Relaxed crystal structures

VSbO4 (I41/amd), relaxed in r2SCAN+rVV10:
{"group": "I4_1/amd", "origin": 2, "cell": {"a": 7.095, "c": 6.37}, "sites": [["Sb", "4a", 0, 0.75, 0.125], ["V", "4b", 0, 0.25, 0.375], ["O", "16h", 0, 0.065, 0.2017]]}

PbV2O6 (C2/m), relaxed in r2SCAN+rVV10:
{"group": "C2/m", "cell": {"a": 9.239, "b": 3.613, "c": 7.327, "beta": 109.41}, "sites": [["Pb", "2a", 0, 0, 0], ["V", "4i", 0.1796, 0, 0.6253], ["O", "4i", 0.015, 0, 0.6743], ["O", "4i", 0.3106, 0, 0.8488], ["O", "4i", 0.3055, 0, 0.4385]]}

TlSnVO4 (R3m), relaxed in r2SCAN+rVV10:
{"group": "R3m", "cell": {"a": 5.619, "c": 15.376}, "sites": [["Tl", "3a", 0, 0, 0], ["Sn", "3a", 0, 0, 0.2233], ["V", "3a", 0, 0, 0.7679], ["O", "3a", 0, 0, 0.661], ["O", "9b", 0.1687, 0.8313, 0.8039]]}

CsTl2VO4 (I-42m), relaxed in r2SCAN+rVV10:
{"group": "I-42m", "cell": {"a": 6.536, "c": 7.6}, "sites": [["V", "2a", 0, 0, 0], ["Cs", "2b", 0, 0, 0.5], ["Tl", "4d", 0, 0.5, 0.25], ["O", "8i", 0.1532, 0.1532, 0.1285]]}
